Relaxed structures: R-3c IrF3(01-12) on C2/c BiVO4(010)

1 cell of IrF3(01-12) on 1 of BiVO4(010), with [2-1-10] along [001]; the film is strained by +4.5% and −4.2% in the plane and +0.1% along its normal. The learned potential PET-MAD placed the film on the substrate, for up to three pairs of terminations. DFT then relaxed up to 6 Å on each side of the interface, with the rest of the substrate held and the rest of the film rigid, and the same atoms of each slab alone.

The interface (8 Bi, 36 F, 12 Ir, 32 O and 8 V atoms), relaxed in r2SCAN+rVV10:
96
Lattice="5.1104 0 0 0.0016 5.1177 0 0 0 57.6" pbc="T T F"
O 2.406 1.825 6.678
O 0.123 3.327 6.707
V 1.275 2.559 7.633
Bi 3.843 5.098 7.664
O 0.452 1.229 8.519
O 2.111 3.873 8.53
O 3.075 1.259 9.475
O 4.592 3.86 9.476
Bi 1.28 0.001 10.379
V 3.83 2.558 10.375
O 5.068 1.871 11.315
O 2.597 3.245 11.32
O 2.556 0.724 12.407
O 0.001 4.394 12.407
V 3.833 0 13.323
Bi 1.278 2.559 13.328
O 4.546 1.271 14.245
O 3.121 3.847 14.245
O 1.991 1.271 15.313
O 0.566 3.847 15.313
V 1.278 0 16.234
Bi 3.834 2.559 16.229
O 0.001 0.724 17.151
O 2.556 4.394 17.151
O 2.555 1.835 18.189
O 0.001 3.282 18.189
Bi 3.833 0 19.11
V 1.278 2.559 19.105
O 0.565 1.288 20.027
O 1.992 3.83 20.027
O 3.12 1.288 21.095
O 4.547 3.829 21.095
Bi 1.278 0 22.012
V 3.834 2.559 22.017
O 0 1.835 22.933
O 2.557 3.282 22.933
O 2.571 0.686 23.937
O 0.034 4.432 24.073
V 3.811 0.047 24.9
Bi 1.246 2.602 24.955
O 4.446 1.452 25.769
O 3.133 3.923 25.836
O 1.935 1.182 26.947
O 0.653 3.622 26.952
Bi 3.855 2.452 27.712
V 1.054 5.11 27.857
O 4.591 0.483 28.241
O 1.935 4.815 29.26
F 0.666 2.439 29.371
F 3.348 1.695 30.5
F 4.21 4.23 30.547
Ir 2.484 5.084 31.114
Ir 5.054 2.541 31.201
F 0.789 0.819 31.769
F 1.653 3.398 31.802
F 3.271 0.193 32.974
F 4.16 2.717 33.002
F 1.583 2.087 34.156
F 0.74 4.646 34.158
Ir 2.438 0.39 34.792
Ir 4.998 2.949 34.803
F 4.145 1.248 35.426
F 3.293 3.806 35.428
F 1.575 0.594 36.598
F 0.752 3.16 36.602
F 3.293 2.502 37.763
F 4.138 5.058 37.761
Ir 2.44 0.805 38.398
Ir 4.996 3.365 38.399
F 0.737 1.663 39.027
F 1.591 4.222 39.025
F 3.307 1.016 40.201
F 4.131 3.568 40.198
F 0.737 0.358 41.362
F 1.582 2.915 41.36
Ir 2.44 1.222 41.998
Ir 4.997 3.78 41.998
F 4.146 2.079 42.625
F 3.293 4.637 42.626
F 1.575 1.425 43.797
F 0.753 3.991 43.8
F 4.137 0.771 44.96
F 3.293 3.333 44.962
Ir 2.44 1.637 45.602
Ir 5 4.199 45.607
F 0.745 2.499 46.24
F 1.588 5.061 46.244
F 3.26 1.848 47.415
F 4.114 4.416 47.41
F 0.613 1.241 48.603
F 1.483 3.803 48.607
Ir 2.315 2.101 49.224
Ir 4.864 4.646 49.231
F 3.185 0.415 49.911
F 3.986 2.968 49.899
F 1.442 2.418 50.897

The strained slab of R-3c IrF3(01-12) alone (36 F and 12 Ir atoms), relaxed in r2SCAN+rVV10:
48
Lattice="5.1104 0 0 0.0016 5.1177 0 0 0 34.56" pbc="T T F"
F 0.916 2.208 6.615
F 3.488 1.635 7.588
F 4.249 4.202 7.591
Ir 0.026 2.535 8.28
Ir 2.587 5.104 8.268
F 0.883 0.85 8.923
F 1.702 3.424 8.937
F 3.331 0.204 10.095
F 4.159 2.786 10.083
F 1.592 2.127 11.258
F 0.739 4.688 11.257
Ir 2.439 0.423 11.878
Ir 4.997 2.985 11.881
F 4.148 1.283 12.511
F 3.295 3.841 12.512
F 1.577 0.629 13.683
F 0.755 3.195 13.686
F 3.295 2.537 14.848
F 4.14 5.093 14.846
Ir 2.442 0.841 15.483
Ir 4.998 3.401 15.484
F 0.739 1.698 16.111
F 1.593 4.258 16.11
F 3.309 1.052 17.286
F 4.134 3.604 17.282
F 0.739 0.394 18.447
F 1.584 2.95 18.445
Ir 2.442 1.257 19.083
Ir 4.999 3.815 19.082
F 4.148 2.114 19.709
F 3.295 4.673 19.711
F 1.578 1.46 20.881
F 0.755 4.026 20.885
F 4.139 0.807 22.044
F 3.296 3.368 22.046
Ir 2.442 1.672 22.687
Ir 5.002 4.234 22.692
F 0.747 2.534 23.325
F 1.59 5.096 23.328
F 3.262 1.884 24.499
F 4.116 4.451 24.495
F 0.615 1.277 25.688
F 1.485 3.839 25.691
Ir 2.317 2.137 26.309
Ir 4.866 4.681 26.315
F 3.188 0.451 26.996
F 3.988 3.003 26.984
F 1.444 2.454 27.982

The interface (8 Bi, 36 F, 12 Ir, 32 O and 8 V atoms), relaxed in r2SCAN+rVV10:
96
Lattice="5.1104 0 0 0.0016 5.1177 0 0 0 57.6" pbc="T T F"
O 2.017 1.145 6.591
O 0.517 3.979 6.596
V 1.276 0.001 7.533
Bi 3.841 2.563 7.567
O 5.075 0.831 8.439
O 2.606 4.291 8.419
O 2.585 1.801 9.379
O 5.09 3.321 9.372
V 1.279 2.558 10.274
Bi 3.837 5.117 10.276
O 0.594 1.327 11.22
O 1.96 3.794 11.214
O 3.12 1.288 12.322
O 4.547 3.829 12.322
Bi 1.278 0 13.239
V 3.834 2.559 13.244
O 0 1.835 14.16
O 2.557 3.282 14.16
O 2.556 0.724 15.198
O 0.001 4.394 15.198
V 3.833 0 16.114
Bi 1.278 2.559 16.119
O 4.546 1.271 17.036
O 3.121 3.847 17.036
O 1.991 1.271 18.104
O 0.566 3.847 18.104
V 1.278 0 19.026
Bi 3.834 2.559 19.021
O 0.001 0.724 19.942
O 2.556 4.394 19.942
O 2.555 1.835 20.98
O 0.001 3.282 20.98
Bi 3.833 0 21.902
V 1.278 2.559 21.896
O 0.565 1.288 22.818
O 1.992 3.83 22.818
O 4.534 3.815 23.826
O 3.125 1.229 23.95
V 3.857 2.575 24.769
Bi 1.3 0.052 24.852
O 0.088 1.909 25.671
O 2.581 3.267 25.66
O 2.296 0.668 26.938
O 4.846 4.371 26.864
Bi 1.229 2.587 27.585
V 3.769 0.143 27.862
O 4.6 1.532 28.288
O 3.384 4.33 29.239
F 2.183 1.73 29.504
F 4.781 2.433 30.614
F 0.521 4.973 30.59
Ir 3.893 4.137 31.155
Ir 1.347 1.56 31.283
F 2.2 3.283 31.84
F 3.058 0.702 31.85
F 4.641 3.92 33.032
F 0.414 1.367 33.053
F 2.946 2.01 34.214
F 2.098 4.571 34.212
Ir 3.799 3.712 34.845
Ir 1.248 1.151 34.857
F 4.652 0.296 35.482
F 0.396 2.854 35.481
F 2.112 0.942 36.656
F 2.936 3.508 36.653
F 4.653 1.6 37.818
F 0.387 4.162 37.816
Ir 1.245 0.736 38.454
Ir 3.801 3.296 38.453
F 2.097 2.439 39.081
F 2.952 4.997 39.08
F 0.38 0.533 40.252
F 4.668 3.085 40.256
F 2.942 1.187 41.415
F 2.099 3.744 41.417
Ir 1.245 0.322 42.052
Ir 3.801 2.88 42.053
F 0.395 2.023 42.679
F 4.653 4.582 42.681
F 2.112 0.111 43.855
F 2.936 2.677 43.852
F 4.653 0.769 45.016
F 0.387 3.33 45.014
Ir 3.801 2.465 45.657
Ir 1.25 5.021 45.662
F 2.104 1.603 46.295
F 2.948 4.158 46.298
F 4.62 2.253 47.469
F 0.363 4.804 47.465
F 2.842 0.298 48.661
F 1.973 2.86 48.658
Ir 3.675 2.001 49.279
Ir 1.114 4.574 49.285
F 0.235 1.134 49.954
F 4.547 3.687 49.966
F 2.802 1.683 50.952
